Relaxed structures: Pbam PbZrO3(001) on Pbca PdSe2(001)

1 cell of PbZrO3(001) on 2 of PdSe2(001), with [100] along [100]; the film is strained by +0.0% and −1.8% in the plane and +0.7% along its normal. The learned potential PET-MAD placed the film on the substrate, for up to three pairs of terminations. DFT then relaxed up to 6 Å on each side of the interface, with the rest of the substrate held and the rest of the film rigid, and the same atoms of each slab alone.

The interface (72 O, 24 Pb, 24 Pd, 48 Se and 24 Zr atoms), relaxed in r2SCAN+rVV10:
192
Lattice="5.7768 0 0 0 11.8019 0 0 0 60.48" pbc="T T F"
Se 3.528 2.279 7.021
Se 5.144 5.23 7.022
Se 3.528 8.18 7.021
Se 5.144 11.131 7.022
Pd 2.916 0.036 7.807
Pd 5.754 2.988 7.811
Pd 2.916 5.937 7.807
Pd 5.754 8.889 7.811
Se 0.643 0.716 8.466
Se 2.252 3.667 8.466
Se 0.643 6.617 8.466
Se 2.252 9.568 8.466
Se 3.531 0.692 10.832
Se 5.135 3.641 10.834
Se 3.531 6.592 10.832
Se 5.135 9.542 10.834
Pd 0 0 11.537
Pd 2.888 2.95 11.537
Pd 0 5.901 11.537
Pd 2.888 8.851 11.537
Se 0.646 2.25 12.259
Se 2.242 5.2 12.259
Se 0.646 8.151 12.259
Se 2.242 11.101 12.259
Se 3.534 2.25 14.688
Se 5.131 5.2 14.688
Se 3.534 8.151 14.688
Se 5.131 11.101 14.688
Pd 2.888 0 15.41
Pd 0 2.95 15.41
Pd 2.888 5.901 15.41
Pd 0 8.851 15.41
Se 0.646 0.701 16.132
Se 2.242 3.651 16.132
Se 0.646 6.601 16.132
Se 2.242 9.552 16.132
Se 3.534 0.701 18.561
Se 5.131 3.651 18.561
Se 3.534 6.601 18.561
Se 5.131 9.552 18.561
Pd 0 0 19.282
Pd 2.888 2.95 19.282
Pd 0 5.901 19.282
Pd 2.888 8.851 19.282
Se 0.646 2.25 20.004
Se 2.242 5.2 20.004
Se 0.646 8.151 20.004
Se 2.242 11.101 20.004
Se 3.534 2.25 22.433
Se 5.131 5.2 22.433
Se 3.534 8.151 22.433
Se 5.131 11.101 22.433
Pd 2.888 0 23.155
Pd 0 2.95 23.155
Pd 2.888 5.901 23.155
Pd 0 8.851 23.155
Se 0.646 0.7 23.872
Se 2.242 3.65 23.874
Se 0.647 6.6 23.872
Se 2.243 9.552 23.872
Se 3.536 0.687 26.281
Se 5.118 3.625 26.32
Se 3.548 6.579 26.261
Se 5.122 9.521 26.296
Pd 2.89 2.919 27.036
Pd 0 5.863 27.011
Pd 2.895 8.814 27.009
Pd 5.768 11.761 26.994
Se 0.654 2.182 27.712
Se 2.244 5.175 27.745
Se 0.657 8.095 27.707
Se 2.228 11.064 27.712
O 4.335 10.015 30.067
O 1.407 4.197 30.161
O 4.305 4.089 30.315
O 1.445 10.068 30.405
Zr 0.027 2.752 30.585
Zr 2.921 5.531 30.599
Zr 5.761 8.674 30.584
Zr 2.966 11.425 30.587
O 4.484 1.121 30.779
O 1.6 1.252 30.75
O 1.386 7.072 30.797
O 4.271 7.116 30.785
Pb 2.806 2.519 32.435
Pb 0.156 5.758 32.422
O 0.237 3.022 32.543
O 2.71 5.22 32.548
Pb 2.996 8.429 32.452
O 5.57 8.953 32.547
O 3.149 11.133 32.544
Pb 5.732 11.652 32.458
O 4.529 1.06 34.297
O 1.637 1.299 34.285
O 1.32 6.973 34.27
O 4.202 7.199 34.295
Zr 5.773 2.666 34.621
Zr 2.954 5.599 34.62
Zr 0.057 8.566 34.614
Zr 2.893 11.504 34.619
O 4.356 4.126 34.838
O 1.478 10.031 34.814
O 1.47 4.136 35.011
O 4.364 10.034 35.01
O 3.053 0.084 36.667
O 0.161 2.282 36.667
Pb 2.676 2.703 36.668
Pb 0.275 5.572 36.666
O 2.784 5.98 36.667
O 5.675 8.186 36.666
Pb 3.163 8.597 36.665
Pb 5.563 11.466 36.666
O 1.469 4.137 38.324
O 4.361 10.031 38.322
O 4.355 4.126 38.542
O 1.474 10.036 38.546
Zr 5.769 2.658 38.725
Zr 2.957 5.608 38.726
Zr 0.069 8.56 38.725
Zr 2.881 11.509 38.725
O 4.551 1.038 39.001
O 1.663 1.327 39
O 1.288 6.942 38.999
O 4.177 7.224 39
Pb 2.713 2.615 40.792
O 0.314 3.021 40.793
O 2.634 5.248 40.793
Pb 0.235 5.651 40.792
Pb 3.127 8.517 40.793
O 5.522 8.918 40.794
O 3.202 11.146 40.794
Pb 5.601 11.554 40.794
O 4.553 1.036 42.588
O 1.663 1.327 42.585
O 1.284 6.937 42.587
O 4.172 7.229 42.59
Zr 5.77 2.658 42.861
Zr 2.956 5.607 42.86
Zr 0.069 8.56 42.859
Zr 2.881 11.509 42.861
O 4.357 4.128 43.041
O 1.476 10.033 43.045
O 1.47 4.136 43.264
O 4.364 10.034 43.263
O 3.053 0.084 44.92
O 0.161 2.282 44.92
Pb 2.676 2.703 44.921
Pb 0.275 5.572 44.919
O 2.784 5.98 44.92
O 5.675 8.186 44.919
Pb 3.163 8.597 44.918
Pb 5.563 11.466 44.919
O 1.469 4.137 46.577
O 4.361 10.031 46.575
O 4.355 4.126 46.795
O 1.474 10.036 46.799
Zr 5.769 2.658 46.978
Zr 2.957 5.608 46.979
Zr 0.069 8.56 46.978
Zr 2.881 11.509 46.978
O 4.551 1.038 47.254
O 1.663 1.327 47.253
O 1.288 6.942 47.252
O 4.177 7.224 47.253
Pb 2.734 2.602 49.032
O 2.632 5.141 49.018
Pb 0.211 5.668 49.038
Pb 3.104 8.506 49.04
O 5.519 9.024 49.019
Pb 5.624 11.569 49.034
O 0.308 2.901 49.099
O 3.2 11.261 49.099
O 4.333 7.018 50.526
O 1.444 7.146 50.522
O 4.781 0.825 51.037
O 1.893 1.538 51.038
Zr 2.942 5.627 51.04
Zr 0.055 8.54 51.041
Zr 5.737 2.748 51.169
Zr 2.849 11.42 51.17
O 4.078 3.916 51.311
O 1.193 10.248 51.314
O 1.163 4.469 51.555
O 4.051 9.694 51.553
O 2.732 6.386 52.988
O 5.615 7.783 52.988
O 3.135 0.181 53.148
O 0.246 2.183 53.146
Pb 2.578 2.38 53.124
Pb 5.468 11.789 53.127
Pb 0.64 5.72 53.458
Pb 3.521 8.452 53.459

The strained slab of Pbam PbZrO3(001) alone (72 O, 24 Pb and 24 Zr atoms), relaxed in r2SCAN+rVV10:
120
Lattice="5.7768 0 0 0 11.8019 0 0 0 38.4" pbc="T T F"
O 1.477 4.097 7.52
O 4.361 10.001 7.52
O 4.364 4.104 7.751
O 1.472 10.002 7.75
Zr 0.058 2.744 8.015
Zr 2.887 5.46 8.013
Zr 0 8.643 8.013
Zr 2.948 11.359 8.015
O 4.454 1.12 8.202
O 1.565 1.18 8.206
O 1.377 7.018 8.196
O 4.266 7.084 8.2
Pb 2.854 2.451 9.831
Pb 0.092 5.753 9.831
Pb 2.985 8.352 9.833
Pb 5.747 11.655 9.829
O 0.213 3.012 9.952
O 2.732 5.196 9.951
O 5.62 8.905 9.951
O 3.101 11.091 9.952
O 4.501 1.05 11.681
O 1.612 1.25 11.681
O 1.331 6.949 11.687
O 4.219 7.154 11.688
Zr 5.773 2.637 12.03
Zr 2.949 5.565 12.028
Zr 0.063 8.539 12.028
Zr 2.887 11.468 12.029
O 4.357 4.098 12.261
O 1.476 10.001 12.262
O 1.469 4.104 12.419
O 4.363 10.002 12.418
O 3.053 0.052 14.075
O 0.161 2.25 14.075
Pb 2.675 2.671 14.076
Pb 0.275 5.54 14.074
O 2.783 5.948 14.075
O 5.675 8.154 14.074
Pb 3.162 8.564 14.073
Pb 5.563 11.434 14.074
O 1.469 4.105 15.732
O 4.36 9.999 15.73
O 4.354 4.094 15.95
O 1.473 10.004 15.954
Zr 5.768 2.626 16.133
Zr 2.956 5.576 16.134
Zr 0.068 8.528 16.133
Zr 2.881 11.477 16.134
O 4.551 1.006 16.409
O 1.662 1.295 16.408
O 1.288 6.91 16.407
O 4.176 7.192 16.408
Pb 2.712 2.583 18.2
O 0.313 2.989 18.201
O 2.633 5.216 18.201
Pb 0.234 5.619 18.2
Pb 3.126 8.484 18.201
O 5.522 8.886 18.202
O 3.201 11.114 18.202
Pb 5.601 11.522 18.202
O 4.552 1.004 19.996
O 1.662 1.295 19.993
O 1.284 6.905 19.995
O 4.171 7.197 19.998
Zr 5.769 2.626 20.269
Zr 2.955 5.575 20.268
Zr 0.069 8.528 20.268
Zr 2.88 11.477 20.269
O 4.356 4.096 20.449
O 1.476 10.001 20.453
O 1.469 4.104 20.672
O 4.363 10.002 20.672
O 3.053 0.052 22.328
O 0.161 2.25 22.328
Pb 2.675 2.671 22.329
Pb 0.275 5.54 22.327
O 2.783 5.948 22.328
O 5.675 8.154 22.327
Pb 3.162 8.564 22.326
Pb 5.563 11.434 22.327
O 1.469 4.105 23.985
O 4.36 9.999 23.984
O 4.354 4.094 24.203
O 1.473 10.004 24.207
Zr 5.768 2.626 24.386
Zr 2.956 5.576 24.387
Zr 0.068 8.528 24.386
Zr 2.881 11.477 24.386
O 4.551 1.006 24.662
O 1.662 1.295 24.661
O 1.288 6.91 24.66
O 4.176 7.192 24.661
Pb 2.734 2.569 26.44
O 2.631 5.109 26.426
Pb 0.21 5.636 26.446
Pb 3.104 8.474 26.448
O 5.518 8.992 26.427
Pb 5.623 11.537 26.442
O 0.308 2.869 26.507
O 3.199 11.228 26.507
O 4.333 6.986 27.934
O 1.444 7.114 27.93
O 4.78 0.793 28.445
O 1.892 1.505 28.446
Zr 2.942 5.595 28.448
Zr 0.054 8.508 28.449
Zr 5.737 2.716 28.577
Zr 2.849 11.388 28.578
O 4.077 3.883 28.719
O 1.192 10.216 28.722
O 1.163 4.437 28.963
O 4.05 9.661 28.961
O 2.732 6.353 30.396
O 5.614 7.751 30.396
Pb 2.577 2.348 30.532
Pb 5.467 11.757 30.535
O 3.134 0.149 30.556
O 0.246 2.151 30.554
Pb 0.639 5.688 30.866
Pb 3.521 8.42 30.867

The interface (72 O, 24 Pb, 24 Pd, 48 Se and 24 Zr atoms), relaxed in r2SCAN+rVV10:
192
Lattice="5.7768 0 0 0 11.8019 0 0 0 60.48" pbc="T T F"
Se 3.528 2.279 7.118
Se 5.144 5.23 7.119
Se 3.528 8.18 7.118
Se 5.144 11.131 7.119
Pd 2.916 0.036 7.904
Pd 5.754 2.988 7.908
Pd 2.916 5.937 7.904
Pd 5.754 8.889 7.908
Se 0.643 0.716 8.562
Se 2.252 3.667 8.563
Se 0.643 6.617 8.562
Se 2.252 9.568 8.563
Se 3.531 0.692 10.929
Se 5.135 3.641 10.93
Se 3.531 6.592 10.929
Se 5.135 9.542 10.93
Pd 0 0 11.634
Pd 2.888 2.95 11.634
Pd 0 5.901 11.634
Pd 2.888 8.851 11.634
Se 0.646 2.25 12.356
Se 2.242 5.2 12.356
Se 0.646 8.151 12.356
Se 2.242 11.101 12.356
Se 3.534 2.25 14.785
Se 5.131 5.2 14.785
Se 3.534 8.151 14.785
Se 5.131 11.101 14.785
Pd 2.888 0 15.507
Pd 0 2.95 15.507
Pd 2.888 5.901 15.507
Pd 0 8.851 15.507
Se 0.646 0.701 16.228
Se 2.242 3.651 16.228
Se 0.646 6.601 16.228
Se 2.242 9.552 16.228
Se 3.534 0.701 18.657
Se 5.131 3.651 18.657
Se 3.534 6.601 18.657
Se 5.131 9.552 18.657
Pd 0 0 19.379
Pd 2.888 2.95 19.379
Pd 0 5.901 19.379
Pd 2.888 8.851 19.379
Se 0.646 2.25 20.101
Se 2.242 5.2 20.101
Se 0.646 8.151 20.101
Se 2.242 11.101 20.101
Se 3.534 2.25 22.53
Se 5.131 5.2 22.53
Se 3.534 8.151 22.53
Se 5.131 11.101 22.53
Pd 2.888 0 23.252
Pd 0 2.95 23.252
Pd 2.888 5.901 23.252
Pd 0 8.851 23.252
Se 0.647 0.7 23.967
Se 2.243 3.651 23.969
Se 0.647 6.601 23.968
Se 2.243 9.552 23.97
Se 3.571 0.734 26.362
Se 5.147 3.678 26.403
Se 3.562 6.642 26.383
Se 5.14 9.582 26.411
Pd 0.023 0.019 27.104
Pd 2.919 2.971 27.105
Pd 0.018 5.917 27.104
Pd 2.913 8.877 27.13
Se 0.684 2.247 27.806
Se 2.259 5.217 27.817
Se 0.676 8.147 27.811
Se 2.268 11.135 27.833
O 4.46 4.277 30.218
O 4.278 9.943 30.393
O 1.387 10.232 30.359
O 1.578 4.11 30.467
Zr 5.76 2.829 30.682
Zr 2.957 5.574 30.698
Zr 0.113 8.702 30.696
Zr 3.015 11.482 30.692
O 4.388 1.233 30.753
O 1.589 7.184 30.773
O 1.499 1.25 30.965
O 4.455 7.115 30.995
Pb 2.786 2.582 32.537
Pb 3.086 8.479 32.5
Pb 0.238 11.714 32.512
Pb 5.715 5.82 32.617
O 0.011 3.077 32.651
O 3.075 5.282 32.659
O 0.103 8.977 32.658
O 2.889 11.204 32.651
O 1.49 1.233 34.244
O 4.422 7.136 34.258
O 4.373 1.259 34.545
O 1.521 7.138 34.513
Zr 0.036 2.716 34.724
Zr 2.943 5.663 34.728
Zr 0.097 8.633 34.727
Zr 2.98 11.563 34.725
O 1.698 4.054 34.986
O 4.59 4.333 35.041
O 4.234 9.968 35.009
O 1.349 10.219 35.045
O 2.676 0.132 36.777
O 0.355 2.36 36.776
Pb 2.755 2.768 36.776
Pb 5.643 5.63 36.775
O 3.244 6.037 36.776
O 5.564 8.264 36.775
Pb 3.165 8.667 36.774
Pb 0.28 11.532 36.776
O 1.706 4.052 38.571
O 4.593 4.343 38.567
O 4.214 9.953 38.57
O 1.325 10.245 38.573
Zr 0.034 2.723 38.843
Zr 2.923 5.674 38.844
Zr 0.11 8.622 38.843
Zr 2.999 11.576 38.842
O 4.406 1.247 39.028
O 1.51 7.144 39.023
O 1.517 1.248 39.246
O 4.4 7.152 39.247
Pb 2.717 2.68 40.902
O 0.207 3.099 40.902
O 3.092 5.298 40.902
Pb 5.606 5.718 40.904
Pb 3.205 8.588 40.902
O 5.714 8.996 40.902
O 2.829 11.202 40.902
Pb 0.316 11.612 40.901
O 1.514 1.245 42.558
O 4.399 7.152 42.56
O 4.404 1.25 42.781
O 1.508 7.141 42.777
Zr 0.035 2.723 42.961
Zr 2.922 5.674 42.961
Zr 0.11 8.623 42.962
Zr 2.999 11.575 42.961
O 1.705 4.053 43.237
O 4.593 4.343 43.236
O 4.218 9.957 43.235
O 1.33 10.24 43.236
O 2.676 0.132 45.03
O 0.355 2.36 45.029
Pb 2.755 2.768 45.029
Pb 5.643 5.63 45.028
O 3.244 6.037 45.029
O 5.564 8.264 45.028
Pb 3.165 8.667 45.027
Pb 0.28 11.532 45.029
O 1.706 4.052 46.824
O 4.593 4.343 46.82
O 4.214 9.953 46.823
O 1.325 10.245 46.826
Zr 0.034 2.723 47.096
Zr 2.923 5.674 47.097
Zr 0.11 8.622 47.096
Zr 2.999 11.576 47.095
O 4.406 1.247 47.281
O 1.51 7.144 47.276
O 1.517 1.248 47.499
O 4.4 7.152 47.5
Pb 2.711 2.68 49.147
Pb 5.6 5.725 49.15
Pb 3.204 8.585 49.138
Pb 0.313 11.626 49.138
O 0.195 3.109 49.157
O 3.076 5.285 49.157
O 5.729 9.006 49.157
O 2.849 11.19 49.156
O 1.51 1.241 50.666
O 4.391 7.154 50.667
O 4.405 1.249 51.16
Zr 0.063 2.736 51.227
Zr 2.949 5.66 51.226
O 1.497 7.13 51.159
Zr 0.076 8.636 51.226
Zr 2.968 11.563 51.225
O 1.887 3.909 51.522
O 4.774 4.482 51.52
O 4.048 9.828 51.527
O 1.163 10.365 51.528
O 2.565 0.312 53.203
O 0.457 2.195 53.206
O 3.351 6.204 53.203
O 5.454 8.09 53.203
Pb 0.372 11.703 53.344
Pb 2.651 2.598 53.364
Pb 5.547 5.801 53.352
Pb 3.261 8.495 53.35

The strained slab of Pbam PbZrO3(001) alone (72 O, 24 Pb and 24 Zr atoms), relaxed in r2SCAN+rVV10:
120
Lattice="5.7768 0 0 0 11.8019 0 0 0 38.4" pbc="T T F"
O 1.595 4.066 7.712
O 4.481 4.285 7.676
O 4.331 9.964 7.72
O 1.446 10.189 7.675
O 4.4 1.228 8.105
Zr 0.015 2.817 8.056
Zr 2.916 5.535 8.056
O 1.534 7.132 8.108
Zr 0.139 8.717 8.055
Zr 3.013 11.441 8.056
O 1.512 1.225 8.332
O 4.421 7.124 8.33
Pb 2.822 2.533 9.87
Pb 5.716 5.828 9.882
Pb 3.106 8.436 9.856
Pb 0.213 11.728 9.879
O 0.062 3.065 9.999
O 2.985 5.289 9.999
O 0.094 8.963 9.998
O 2.943 11.193 9.999
O 1.514 1.227 11.59
O 4.413 7.128 11.588
O 4.405 1.23 11.876
O 1.52 7.128 11.877
Zr 0.051 2.712 12.08
Zr 2.943 5.648 12.079
Zr 0.1 8.613 12.079
Zr 2.986 11.547 12.079
O 1.691 4.051 12.367
O 4.579 4.308 12.378
O 4.239 9.953 12.367
O 1.35 10.208 12.378
O 2.68 0.115 14.125
O 0.359 2.343 14.125
Pb 2.759 2.751 14.125
Pb 5.647 5.614 14.123
O 3.248 6.02 14.124
O 5.568 8.247 14.124
Pb 3.169 8.65 14.123
Pb 0.284 11.515 14.124
O 1.71 4.035 15.919
O 4.597 4.326 15.916
O 4.218 9.936 15.918
O 1.329 10.228 15.921
Zr 0.038 2.706 16.192
Zr 2.927 5.657 16.192
Zr 0.114 8.605 16.191
Zr 3.003 11.559 16.191
O 4.41 1.23 16.376
O 1.514 7.127 16.372
O 1.521 1.231 16.594
O 4.404 7.135 16.595
Pb 3.209 8.571 18.25
Pb 0.32 11.595 18.249
Pb 2.721 2.663 18.25
O 0.211 3.082 18.251
O 3.095 5.281 18.251
Pb 5.61 5.702 18.252
O 5.718 8.979 18.251
O 2.833 11.185 18.25
O 1.518 1.228 19.906
O 4.403 7.136 19.908
O 4.408 1.233 20.13
O 1.512 7.125 20.126
Zr 0.039 2.706 20.309
Zr 2.926 5.657 20.309
Zr 0.114 8.607 20.31
Zr 3.003 11.559 20.309
O 1.709 4.036 20.585
O 4.597 4.326 20.584
O 4.223 9.941 20.583
O 1.334 10.223 20.584
O 2.68 0.115 22.378
O 0.359 2.343 22.378
Pb 2.759 2.751 22.378
Pb 5.647 5.614 22.376
O 3.248 6.02 22.377
O 5.568 8.247 22.377
Pb 3.169 8.65 22.376
Pb 0.284 11.515 22.377
O 1.71 4.035 24.172
O 4.597 4.326 24.169
O 4.218 9.936 24.171
O 1.329 10.228 24.174
Zr 0.038 2.706 24.445
Zr 2.927 5.657 24.445
Zr 0.114 8.605 24.444
Zr 3.003 11.559 24.443
O 4.41 1.23 24.629
O 1.514 7.127 24.625
O 1.521 1.231 24.847
O 4.404 7.135 24.848
Pb 2.715 2.663 26.495
O 0.198 3.092 26.505
O 3.08 5.268 26.505
Pb 5.604 5.708 26.498
Pb 3.208 8.568 26.486
O 5.733 8.989 26.505
O 2.853 11.173 26.504
Pb 0.317 11.609 26.486
O 1.514 1.224 28.014
O 4.395 7.137 28.015
O 4.409 1.232 28.508
O 1.501 7.113 28.508
Zr 0.067 2.72 28.575
Zr 2.953 5.643 28.574
Zr 0.081 8.619 28.574
Zr 2.972 11.546 28.573
O 1.891 3.892 28.871
O 4.778 4.465 28.868
O 4.052 9.811 28.875
O 1.167 10.348 28.876
O 2.569 0.295 30.551
O 0.461 2.178 30.554
O 3.355 6.187 30.551
O 5.458 8.073 30.552
Pb 2.655 2.581 30.713
Pb 5.551 5.784 30.7
Pb 3.265 8.479 30.698
Pb 0.376 11.686 30.692

The interface (72 O, 24 Pb, 24 Pd, 48 Se and 24 Zr atoms), relaxed in r2SCAN+rVV10:
192
Lattice="5.7768 0 0 0 11.8019 0 0 0 60.48" pbc="T T F"
Se 3.528 2.279 6.973
Se 5.144 5.23 6.974
Se 3.528 8.18 6.973
Se 5.144 11.131 6.974
Pd 2.916 0.036 7.759
Pd 5.754 2.988 7.763
Pd 2.916 5.937 7.759
Pd 5.754 8.889 7.763
Se 0.643 0.716 8.418
Se 2.252 3.667 8.418
Se 0.643 6.617 8.418
Se 2.252 9.568 8.418
Se 3.531 0.692 10.784
Se 5.135 3.641 10.786
Se 3.531 6.592 10.784
Se 5.135 9.542 10.786
Pd 0 0 11.489
Pd 2.888 2.95 11.489
Pd 0 5.901 11.489
Pd 2.888 8.851 11.489
Se 0.646 2.25 12.211
Se 2.242 5.2 12.211
Se 0.646 8.151 12.211
Se 2.242 11.101 12.211
Se 3.534 2.25 14.64
Se 5.131 5.2 14.64
Se 3.534 8.151 14.64
Se 5.131 11.101 14.64
Pd 2.888 0 15.362
Pd 0 2.95 15.362
Pd 2.888 5.901 15.362
Pd 0 8.851 15.362
Se 0.646 0.701 16.084
Se 2.242 3.651 16.084
Se 0.646 6.601 16.084
Se 2.242 9.552 16.084
Se 3.534 0.701 18.513
Se 5.131 3.651 18.513
Se 3.534 6.601 18.513
Se 5.131 9.552 18.513
Pd 0 0 19.234
Pd 2.888 2.95 19.234
Pd 0 5.901 19.234
Pd 2.888 8.851 19.234
Se 0.646 2.25 19.956
Se 2.242 5.2 19.956
Se 0.646 8.151 19.956
Se 2.242 11.101 19.956
Se 3.534 2.25 22.385
Se 5.131 5.2 22.385
Se 3.534 8.151 22.385
Se 5.131 11.101 22.385
Pd 2.888 0 23.107
Pd 0 2.95 23.107
Pd 2.888 5.901 23.107
Pd 0 8.851 23.107
Se 0.646 0.701 23.823
Se 2.243 3.651 23.826
Se 0.645 6.6 23.827
Se 2.243 9.55 23.825
Se 3.542 0.708 26.195
Se 5.125 3.659 26.248
Se 5.131 9.534 26.227
Se 3.547 6.583 26.268
Pd 2.869 2.942 26.931
Pd 2.88 8.84 26.925
Pd 0.011 11.794 26.887
Pd 0.029 5.895 26.961
Se 2.244 11.091 27.615
Se 0.634 2.225 27.68
Se 2.26 5.17 27.715
Se 0.654 8.146 27.699
Pb 4.741 3.955 30.42
Pb 4.079 9.829 30.422
Pb 1.768 0.696 30.6
O 1.163 4.303 30.604
O 4.851 6.227 30.648
Pb 1.312 6.616 30.623
O 1.874 10.187 30.627
O 3.995 0.3 30.656
O 5.498 2.616 32.29
O 3.34 8.526 32.303
O 2.62 2.066 32.368
O 0.439 7.965 32.389
Zr 4.436 0.872 32.605
Zr 1.517 3.789 32.6
O 2.885 5.36 32.633
Zr 4.398 6.773 32.602
Zr 1.531 9.696 32.619
O 0.161 11.253 32.663
O 0.056 5.272 33.128
O 2.991 11.18 33.144
Pb 1.779 0.816 34.683
O 4.307 1.242 34.678
O 1.378 3.423 34.674
Pb 4.67 3.842 34.701
Pb 1.277 6.711 34.679
O 4.522 7.133 34.676
O 1.686 9.311 34.685
Pb 4.164 9.742 34.702
O 0.083 5.275 36.334
O 2.968 11.183 36.336
O 2.972 5.28 36.557
O 0.077 11.172 36.553
Zr 4.455 0.852 36.738
Zr 1.567 3.804 36.737
Zr 4.38 6.753 36.737
Zr 1.49 9.704 36.737
O 2.787 2.186 37.011
O 5.675 2.469 37.012
O 0.273 8.084 37.013
O 3.161 8.373 37.012
O 4.132 0.492 38.804
Pb 1.734 0.895 38.804
Pb 4.625 3.76 38.805
O 1.244 4.162 38.806
O 4.701 6.39 38.805
Pb 1.323 6.798 38.806
Pb 4.211 9.661 38.804
O 1.812 10.067 38.805
O 2.783 2.181 40.599
O 5.671 2.473 40.602
O 0.275 8.082 40.6
O 3.161 8.373 40.596
Zr 4.455 0.851 40.872
Zr 1.568 3.804 40.871
Zr 4.379 6.753 40.873
Zr 1.491 9.704 40.873
O 2.975 5.277 41.057
O 0.079 11.174 41.053
O 0.086 5.278 41.275
O 2.968 11.182 41.276
Pb 1.774 0.816 42.931
O 4.282 1.224 42.932
O 1.397 3.43 42.931
Pb 4.662 3.84 42.93
Pb 1.285 6.71 42.931
O 4.552 7.13 42.932
O 1.66 9.328 42.932
Pb 4.174 9.749 42.933
O 0.083 5.275 44.587
O 2.968 11.183 44.589
O 2.972 5.28 44.81
O 0.077 11.172 44.806
Zr 4.455 0.852 44.991
Zr 1.567 3.804 44.99
Zr 4.38 6.753 44.99
Zr 1.49 9.704 44.99
O 2.787 2.186 45.264
O 5.675 2.469 45.265
O 0.273 8.084 45.266
O 3.161 8.373 45.265
O 4.132 0.492 47.057
Pb 1.734 0.895 47.057
Pb 4.625 3.76 47.058
O 1.244 4.162 47.059
O 4.701 6.39 47.058
Pb 1.323 6.798 47.059
Pb 4.211 9.661 47.057
O 1.812 10.067 47.058
O 3.161 8.373 48.849
O 2.783 2.181 48.852
O 5.671 2.473 48.855
O 0.275 8.082 48.853
Zr 4.446 0.855 49.115
Zr 1.559 3.8 49.115
Zr 4.386 6.76 49.114
Zr 1.499 9.703 49.116
O 2.979 5.273 49.261
O 0.082 11.177 49.255
O 0.086 5.277 49.604
O 2.971 11.18 49.606
O 4.433 1.173 51.197
O 1.542 3.477 51.196
O 4.405 7.067 51.198
O 1.514 9.379 51.197
Pb 1.718 0.712 51.326
Pb 4.601 3.958 51.31
Pb 1.334 6.613 51.331
Pb 4.231 9.857 51.336
O 0.082 5.272 52.845
O 2.97 11.18 52.849
Zr 4.499 0.964 53.148
Zr 1.606 3.696 53.145
Zr 4.333 6.857 53.148
Zr 1.446 9.597 53.145
O 2.969 5.279 53.193
O 0.076 11.169 53.184
O 2.889 2.193 53.467
O 0.007 2.454 53.484
O 0.172 8.087 53.467
O 3.059 8.364 53.468

The strained slab of Pbam PbZrO3(001) alone (72 O, 24 Pb and 24 Zr atoms), relaxed in r2SCAN+rVV10:
120
Lattice="5.7768 0 0 0 11.8019 0 0 0 38.4" pbc="T T F"
Pb 1.81 0.702 7.732
Pb 4.696 3.937 7.737
Pb 1.239 6.605 7.728
Pb 4.134 9.838 7.736
O 4.014 0.321 7.859
O 1.125 4.322 7.861
O 4.811 6.223 7.859
O 1.926 10.219 7.861
O 2.588 2.028 9.548
O 5.478 2.608 9.55
O 0.469 7.923 9.551
O 3.356 8.514 9.554
Zr 4.414 0.856 9.83
Zr 1.528 3.783 9.83
Zr 4.413 6.757 9.83
Zr 1.524 9.683 9.83
O 2.973 5.268 9.87
O 0.071 11.16 9.867
O 0.081 5.268 10.367
O 2.964 11.173 10.366
Pb 1.776 0.805 11.921
O 4.281 1.231 11.898
O 1.398 3.406 11.899
Pb 4.663 3.836 11.92
Pb 1.276 6.705 11.917
O 4.548 7.135 11.899
O 1.655 9.305 11.899
Pb 4.165 9.737 11.917
O 0.081 5.267 13.557
O 2.965 11.174 13.559
O 2.97 5.272 13.78
O 0.075 11.164 13.777
Zr 4.453 0.844 13.961
Zr 1.565 3.796 13.96
Zr 4.378 6.745 13.96
Zr 1.488 9.696 13.96
O 2.785 2.178 14.234
O 5.673 2.46 14.235
O 0.271 8.075 14.236
O 3.159 8.365 14.235
O 4.13 0.484 16.027
Pb 1.731 0.887 16.026
Pb 4.623 3.752 16.028
O 1.242 4.154 16.029
O 4.699 6.382 16.028
Pb 1.321 6.79 16.029
Pb 4.209 9.652 16.027
O 1.81 10.059 16.028
O 2.781 2.173 17.822
O 5.668 2.465 17.825
O 0.273 8.074 17.823
O 3.159 8.364 17.82
Zr 4.452 0.843 18.095
Zr 1.565 3.796 18.094
Zr 4.377 6.745 18.096
Zr 1.489 9.696 18.096
O 2.973 5.269 18.28
O 0.076 11.166 18.276
O 0.084 5.27 18.498
O 2.966 11.174 18.499
Pb 1.771 0.808 20.154
O 4.28 1.216 20.155
O 1.395 3.422 20.154
Pb 4.659 3.832 20.153
Pb 1.283 6.702 20.154
O 4.55 7.121 20.155
O 1.658 9.32 20.155
Pb 4.172 9.74 20.156
O 0.081 5.267 21.81
O 2.965 11.174 21.812
O 2.97 5.272 22.033
O 0.075 11.164 22.03
Zr 4.453 0.844 22.214
Zr 1.565 3.796 22.213
Zr 4.378 6.745 22.213
Zr 1.488 9.696 22.213
O 2.785 2.178 22.487
O 5.673 2.46 22.488
O 0.271 8.075 22.489
O 3.159 8.365 22.488
O 4.13 0.484 24.28
Pb 1.731 0.887 24.28
Pb 4.623 3.752 24.281
O 1.242 4.154 24.282
O 4.699 6.382 24.281
Pb 1.321 6.79 24.282
Pb 4.209 9.652 24.28
O 1.81 10.059 24.281
O 2.781 2.173 26.075
O 5.668 2.465 26.078
O 0.273 8.074 26.076
O 3.159 8.364 26.073
Zr 4.444 0.847 26.338
Zr 1.557 3.791 26.338
Zr 4.384 6.752 26.337
Zr 1.497 9.694 26.339
O 2.977 5.265 26.484
O 0.08 11.169 26.478
O 0.084 5.269 26.827
O 2.969 11.172 26.829
O 4.431 1.165 28.42
O 1.54 3.469 28.419
O 4.403 7.058 28.421
O 1.512 9.371 28.419
Pb 1.716 0.703 28.549
Pb 4.598 3.95 28.533
Pb 1.332 6.605 28.554
Pb 4.229 9.848 28.559
O 0.08 5.264 30.068
O 2.967 11.171 30.072
Zr 4.497 0.956 30.371
Zr 1.604 3.688 30.368
O 2.967 5.27 30.416
Zr 4.331 6.848 30.371
Zr 1.444 9.589 30.368
O 0.074 11.161 30.407
O 2.887 2.185 30.689
O 0.005 2.446 30.707
O 0.169 8.079 30.69
O 3.057 8.356 30.691
